Relaxed structures: Sc6O

A uniaxial stress strained Sc6O along [0001]. Positive strain is tensile. The atoms and the rest of the lattice relaxed, so that the only stress is the imposed one.

Sc6O (P-31m), relaxed in optB88-vdW (VASP):
{"group": "P-31m", "cell": {"a": 5.667, "c": 5.154}, "sites": [["O", "1a", 0, 0, 0], ["Sc", "6k", 0, 0.3241, 0.2475]]}

Sc6O (P-31m), relaxed in r2SCAN+D3(BJ)-ATM (our DFT code):
{"group": "P-31m", "cell": {"a": 5.677, "c": 5.193}, "sites": [["O", "1a", 0, 0, 0], ["Sc", "6k", 0, 0.3226, 0.2463]]}

Sc6O (P-31m), relaxed in r2SCAN-L (VASP):
{"group": "P-31m", "cell": {"a": 5.68, "c": 5.197}, "sites": [["O", "1a", 0, 0, 0], ["Sc", "6k", 0, 0.324, 0.247]]}

Sc6O (P-31m), relaxed in HSE06 (our DFT code):
{"group": "P-31m", "cell": {"a": 5.708, "c": 5.24}, "sites": [["O", "1a", 0, 0, 0], ["Sc", "6k", 0, 0.3222, 0.2458]]}

Sc6O (P-31m), relaxed in AM05 (SIESTA):
{"group": "P-31m", "cell": {"a": 5.641, "c": 5.152}, "sites": [["O", "1a", 0, 0, 0], ["Sc", "6k", 0, 0.3241, 0.2465]]}

Sc6O (P-31m), -1.5% uniaxial strain along [0001], relaxed in r2SCAN (our DFT code):
{"group": "P-31m", "cell": {"a": 5.72, "c": 5.139}, "sites": [["O", "1a", 0, 0, 0], ["Sc", "6k", 0, 0.3223, 0.2464]]}

Sc6O (P-31m), -1.5% uniaxial strain along [0001], relaxed in PBEsol (our DFT code):
{"group": "P-31m", "cell": {"a": 5.651, "c": 5.055}, "sites": [["O", "1a", 0, 0, 0], ["Sc", "6k", 0, 0.3235, 0.2464]]}

Sc6O (P-31m), -1.5% uniaxial strain along [0001], relaxed in r2SCAN+D3(BJ)-ATM (our DFT code):
{"group": "P-31m", "cell": {"a": 5.694, "c": 5.115}, "sites": [["O", "1a", 0, 0, 0], ["Sc", "6k", 0, 0.3228, 0.2466]]}

Sc6O (P-31m), -1.5% uniaxial strain along [0001], relaxed in r2SCAN-L (VASP):
{"group": "P-31m", "cell": {"a": 5.697, "c": 5.12}, "sites": [["O", "1a", 0, 0, 0], ["Sc", "6k", 0, 0.3241, 0.2474]]}

Sc6O (P-31m), -1.5% uniaxial strain along [0001], relaxed in HSE06 (our DFT code):
{"group": "P-31m", "cell": {"a": 5.724, "c": 5.16}, "sites": [["O", "1a", 0, 0, 0], ["Sc", "6k", 0, 0.3223, 0.2462]]}

Sc6O (P-31m), -3% uniaxial strain along [0001], relaxed in r2SCAN (our DFT code):
{"group": "P-31m", "cell": {"a": 5.74, "c": 5.061}, "sites": [["O", "1a", 0, 0, 0], ["Sc", "6k", 0, 0.3224, 0.2466]]}

Sc6O (P-31m), -3% uniaxial strain along [0001], relaxed in PBEsol (our DFT code):
{"group": "P-31m", "cell": {"a": 5.67, "c": 4.978}, "sites": [["O", "1a", 0, 0, 0], ["Sc", "6k", 0, 0.3236, 0.2467]]}

Sc6O (P-31m), -3% uniaxial strain along [0001], relaxed in r2SCAN+D3(BJ)-ATM (our DFT code):
{"group": "P-31m", "cell": {"a": 5.714, "c": 5.037}, "sites": [["O", "1a", 0, 0, 0], ["Sc", "6k", 0, 0.3229, 0.2469]]}

Sc6O (P-31m), -3% uniaxial strain along [0001], relaxed in r2SCAN-L (VASP):
{"group": "P-31m", "cell": {"a": 5.716, "c": 5.042}, "sites": [["O", "1a", 0, 0, 0], ["Sc", "6k", 0, 0.3241, 0.2472]]}

Sc6O (P-31m), -3% uniaxial strain along [0001], relaxed in HSE06 (our DFT code):
{"group": "P-31m", "cell": {"a": 5.743, "c": 5.082}, "sites": [["O", "1a", 0, 0, 0], ["Sc", "6k", 0, 0.3224, 0.2465]]}

Sc6O (P-31m), -4.5% uniaxial strain along [0001], relaxed in r2SCAN (our DFT code):
{"group": "P-31m", "cell": {"a": 5.76, "c": 4.982}, "sites": [["O", "1a", 0, 0, 0], ["Sc", "6k", 0, 0.3225, 0.2468]]}

Sc6O (P-31m), -4.5% uniaxial strain along [0001], relaxed in PBEsol (our DFT code):
{"group": "P-31m", "cell": {"a": 5.691, "c": 4.901}, "sites": [["O", "1a", 0, 0, 0], ["Sc", "6k", 0, 0.3237, 0.247]]}

Sc6O (P-31m), -4.5% uniaxial strain along [0001], relaxed in optB88-vdW (VASP):
{"group": "P-31m", "cell": {"a": 5.729, "c": 4.922}, "sites": [["O", "1a", 0, 0, 0], ["Sc", "6k", 0, 0.3245, 0.2481]]}

Sc6O (P-31m), -4.5% uniaxial strain along [0001], relaxed in r2SCAN+D3(BJ)-ATM (our DFT code):
{"group": "P-31m", "cell": {"a": 5.734, "c": 4.96}, "sites": [["O", "1a", 0, 0, 0], ["Sc", "6k", 0, 0.323, 0.247]]}

Sc6O (P-31m), -4.5% uniaxial strain along [0001], relaxed in r2SCAN-L (VASP):
{"group": "P-31m", "cell": {"a": 5.737, "c": 4.964}, "sites": [["O", "1a", 0, 0, 0], ["Sc", "6k", 0, 0.3242, 0.2474]]}

Sc6O (P-31m), -4.5% uniaxial strain along [0001], relaxed in HSE06 (our DFT code):
{"group": "P-31m", "cell": {"a": 5.763, "c": 5.003}, "sites": [["O", "1a", 0, 0, 0], ["Sc", "6k", 0, 0.3224, 0.2467]]}

Sc6O (P-31m), -4.5% uniaxial strain along [0001], relaxed in AM05 (SIESTA):
{"group": "P-31m", "cell": {"a": 5.698, "c": 4.92}, "sites": [["O", "1a", 0, 0, 0], ["Sc", "6k", 0, 0.3244, 0.2474]]}

Sc6O (P-31m), -4.5% uniaxial strain along [0001], other dimensions held, relaxed in r2SCAN (our DFT code):
{"group": "P-31m", "cell": {"a": 5.703, "c": 4.982}, "sites": [["O", "1a", 0, 0, 0], ["Sc", "6k", 0, 0.3234, 0.2471]]}

Sc6O (P-31m), -4.5% uniaxial strain along [0001], other dimensions held, relaxed in PBEsol (our DFT code):
{"group": "P-31m", "cell": {"a": 5.632, "c": 4.901}, "sites": [["O", "1a", 0, 0, 0], ["Sc", "6k", 0, 0.3246, 0.2473]]}

Sc6O (P-31m), -4.5% uniaxial strain along [0001], other dimensions held, relaxed in r2SCAN+D3(BJ)-ATM (our DFT code):
{"group": "P-31m", "cell": {"a": 5.677, "c": 4.96}, "sites": [["O", "1a", 0, 0, 0], ["Sc", "6k", 0, 0.3239, 0.2474]]}

Sc6O (P-31m), -4.5% uniaxial strain along [0001], other dimensions held, relaxed in r2SCAN-L (VASP):
{"group": "P-31m", "cell": {"a": 5.68, "c": 4.964}, "sites": [["O", "1a", 0, 0, 0], ["Sc", "6k", 0, 0.3251, 0.2478]]}

Sc6O (P-31m), -4.5% uniaxial strain along [0001], other dimensions held, relaxed in HSE06 (our DFT code):
{"group": "P-31m", "cell": {"a": 5.709, "c": 5.003}, "sites": [["O", "1a", 0, 0, 0], ["Sc", "6k", 0, 0.3233, 0.2469]]}
